Relaxed surfaces of PbAl7Ga8As16 (Fmm2)

Miller indices refer to the conventional cell with roughly a = 32.4 Å, b = 16.2 Å, c = 11.4 Å. A slab's termination, or an adsorbate's site, needn't be the most stable one. Unless it was free, the lattice is the bulk crystal's, which may come from another functional.

A (100) slab (14 Al, 32 As, 16 Ga and 2 Pb atoms), relaxed in r2SCAN with the first 31 atoms held:
64
Lattice="9.8912 0 0 -3.2457 9.3436 0 0 0 28.6472" pbc="T T F"
Ga 3.315 1.176 11.252
As 5.791 1.213 11.286
Ga 0.023 3.517 11.252
As -0.754 5.868 11.286
Ga 6.669 5.876 11.272
Ga 3.362 8.228 11.272
As 5.833 8.201 11.328
Al 0.005 0.008 13.332
As 2.461 0.034 13.301
As -0.776 2.336 13.301
Al 6.644 2.369 13.299
As 5.933 4.709 13.291
Al 0.058 7.053 13.299
As 2.501 7.15 13.291
Pb 3.181 4.473 13.548
As 5.736 1.225 15.314
As -0.725 5.82 15.314
Ga 6.698 5.872 15.309
As 5.823 8.187 15.336
Ga 3.349 8.254 15.309
Ga 3.285 1.024 15.401
Ga -0.111 3.439 15.401
As 2.269 3.19 16.061
Al 6.476 2.34 17.364
As 8.896 2.251 17.364
As 5.888 4.734 17.364
Al 3.47 4.879 17.364
Al 0.085 6.885 17.364
As 2.54 7.116 17.364
As -0.793 9.143 17.364
Al 6.623 9.312 17.364
As 2.563 3.604 7.018
As 5.851 1.299 7.078
As -0.693 5.953 7.078
As 5.915 8.317 7.104
Ga 3.528 1.496 7.748
Ga 0.255 3.824 7.748
Ga 6.881 6.188 7.756
Ga 3.588 8.53 7.756
Al 3.329 4.681 9.109
Al 6.579 2.329 9.202
Al 0.041 6.979 9.202
Al 6.63 9.322 9.247
As 9.04 2.305 9.285
As 5.789 4.665 9.288
As 2.507 6.999 9.288
As -0.789 9.296 9.285
As 2.473 3.477 11.086
As 2.363 3.322 18.992
Ga 3.242 1.048 19.377
As 5.715 1.161 19.375
Ga -0.074 3.406 19.377
As -0.779 5.779 19.375
As 5.786 8.135 19.362
Ga 6.632 5.814 19.501
Ga 3.316 8.173 19.501
Al 0.222 0.312 20.897
Al 6.851 2.689 20.917
Al 0.292 7.354 20.917
As 2.531 0.125 21.548
As -0.712 2.432 21.548
Pb 3.158 4.44 21.55
As 5.941 4.793 21.584
As 2.579 7.185 21.584

A (100) slab (14 Al, 32 As, 16 Ga and 2 Pb atoms), relaxed in r2SCAN with the first 31 atoms held:
64
Lattice="9.8912 0 0 -3.2457 9.3436 0 0 0 28.8488" pbc="T T F"
Ga 6.608 5.696 11.228
Ga 3.212 8.111 11.228
As 5.843 1.148 11.316
Ga 3.375 1.201 11.321
As 2.501 3.516 11.294
Ga 0.027 3.582 11.321
As -0.833 5.897 11.316
Pb 6.504 9.145 13.082
As 2.611 0.037 13.338
Al 6.626 2.381 13.331
As -0.821 2.478 13.338
Al 3.328 4.679 13.297
As 5.784 4.705 13.329
Al 0.075 7.041 13.331
As 2.547 7.007 13.329
As 5.814 1.197 15.344
As 2.51 3.529 15.301
As -0.778 5.885 15.344
Ga 3.347 1.204 15.358
Ga 0.039 3.557 15.358
Ga 6.638 5.847 15.378
Ga 3.345 8.189 15.378
As 5.786 8.135 15.54
As 2.49 0 17.347
As -0.817 2.352 17.347
Al 3.347 4.705 17.291
Al 0.024 0.034 17.43
Al 6.619 2.353 17.361
As 5.812 4.672 17.374
Al 0.051 7.025 17.361
As 2.506 7.023 17.374
As 5.852 8.227 7.002
As 5.848 1.242 7.069
As 2.551 3.587 7.063
As -0.746 5.932 7.069
Ga 6.829 6.115 7.726
Ga 3.536 8.457 7.726
Ga 3.527 1.472 7.753
Ga 0.234 3.815 7.753
Al 0.011 0.015 9.048
Al 6.594 2.236 9.203
As 5.745 4.548 9.232
Al 3.271 4.599 9.201
As 2.411 6.919 9.232
Al -0.051 6.962 9.203
As 9.059 2.314 9.321
As -0.787 9.317 9.321
As 5.675 7.979 10.873
As 5.785 1.187 19.347
As 2.53 3.557 19.281
As -0.777 5.854 19.347
Ga 3.293 1.239 19.399
Ga 0.09 3.518 19.399
As 5.787 8.136 19.357
Ga 6.626 5.797 19.493
Ga 3.302 8.161 19.493
Al 0.257 0.361 20.856
Al 6.9 2.732 20.896
Al 0.316 7.415 20.896
As 2.56 0.182 21.506
As -0.668 2.478 21.506
As 6.003 4.822 21.605
As 2.585 7.253 21.605
Pb 3.2 4.5 21.87

A (010) slab (28 Al, 64 As, 32 Ga and 4 Pb atoms), relaxed in r2SCAN with the first 64 atoms held:
128
Lattice="11.4658 0 0 -5.7329 16.1902 0 0 0 28.5551" pbc="T T F"
Al 11.393 0 11.131
As 10.055 2.051 11.174
Al 5.781 4.066 11.23
As -1.388 6.079 11.226
Al 0.021 8.095 11.24
Al 5.754 8.095 11.24
As 4.345 10.111 11.226
Al 0.048 12.124 11.23
As 4.323 14.14 11.174
Al 5.66 0 11.349
As 4.323 2.051 11.306
Al 0.048 4.066 11.251
As 4.345 6.079 11.255
As -1.388 10.111 11.255
Al 5.781 12.124 11.251
As -1.41 14.14 11.306
As 1.258 0 13.155
As 7.271 0 13.216
Ga 2.738 1.963 13.187
Ga 8.667 2.055 13.216
As 7.276 4.073 13.165
Ga 8.654 6.093 13.241
As 1.443 8.108 13.242
As 7.176 8.082 13.242
Ga 2.921 10.098 13.241
As 1.544 12.117 13.165
Ga 2.935 14.135 13.216
Ga -2.994 14.227 13.187
As 1.454 4.063 13.285
Ga 2.879 6.113 13.25
Ga -2.854 10.077 13.25
As -4.279 12.127 13.285
Al 5.987 0 15.27
Al 11.427 0 15.27
As 3.915 1.304 15.27
As 10.047 2.029 15.27
Pb 5.489 3.817 15.27
Al 0.009 4.032 15.27
As -1.402 6.036 15.27
As 4.249 6.275 15.27
Al 0.041 8.025 15.27
Al 5.774 8.165 15.27
As -1.483 9.915 15.27
As 4.331 10.154 15.27
Al 5.742 12.158 15.27
Pb -0.244 12.373 15.27
As 4.314 14.161 15.27
As -1.818 14.887 15.27
As 7.271 0 17.325
Ga 8.667 2.055 17.325
As 1.454 4.063 17.256
Ga 2.879 6.113 17.29
Ga 8.654 6.093 17.3
As 1.443 8.108 17.299
As 7.176 8.082 17.299
Ga -2.854 10.077 17.29
Ga 2.921 10.098 17.3
As -4.279 12.127 17.256
Ga 2.935 14.135 17.325
As 1.258 0 17.386
Ga 2.738 1.963 17.354
As 7.276 4.073 17.376
As 1.544 12.117 17.376
Ga -2.994 14.227 17.354
Pb 0.101 4.079 6.836
Pb 5.834 12.111 6.836
As 9.766 1.918 6.978
As -1.664 6.244 6.993
As 4.069 9.946 6.993
As 4.033 14.272 6.978
As 4.158 1.999 7.088
As 4.141 6.003 7.063
As -1.592 10.187 7.063
As -1.575 14.191 7.088
Al 11.019 0 7.657
Al 5.329 4.013 7.713
Al 5.306 8.016 7.703
Al -0.427 8.174 7.703
Al -0.403 12.178 7.713
Al 5.337 0 7.77
Ga 8.631 2.027 9.135
Ga 8.678 6.089 9.148
Ga 2.945 10.101 9.148
Ga 2.898 14.164 9.135
As 1.464 0 9.202
Ga 2.897 2.052 9.218
As 7.223 4.06 9.218
Ga 2.901 6.03 9.204
As 1.469 8.085 9.244
As 7.202 8.105 9.244
Ga -2.832 10.16 9.204
As 1.49 12.13 9.218
Ga -2.836 14.139 9.218
As 1.469 4.046 9.283
As -4.264 12.144 9.283
As 7.166 0 9.352
As 4.369 2.028 19.229
As -1.364 14.162 19.229
Al 5.783 0 19.328
As 10.093 2.048 19.347
As -1.339 6.078 19.294
As 4.375 6.067 19.267
As -1.358 10.123 19.267
As 4.394 10.112 19.294
As 4.36 14.142 19.347
Al 0.083 4.053 19.357
Al 5.804 4.053 19.375
Al 0.068 8.108 19.371
Al 5.801 8.082 19.371
Al 0.071 12.138 19.375
Al 5.816 12.137 19.357
Al 11.446 0 19.481
Ga 2.517 2.024 20.8
Ga 8.184 2.048 20.837
Ga 2.506 6.073 20.805
Ga 8.236 6.064 20.818
Ga -3.227 10.118 20.805
Ga 2.503 10.126 20.818
Ga 2.451 14.142 20.837
Ga -3.216 14.166 20.8
As 1.379 0 21.519
As 7.021 0 21.465
As 1.349 4.046 21.476
As 7.028 4.067 21.525
As 1.345 8.098 21.486
As 7.077 8.092 21.486
As 1.295 12.123 21.525
As 7.082 12.144 21.476
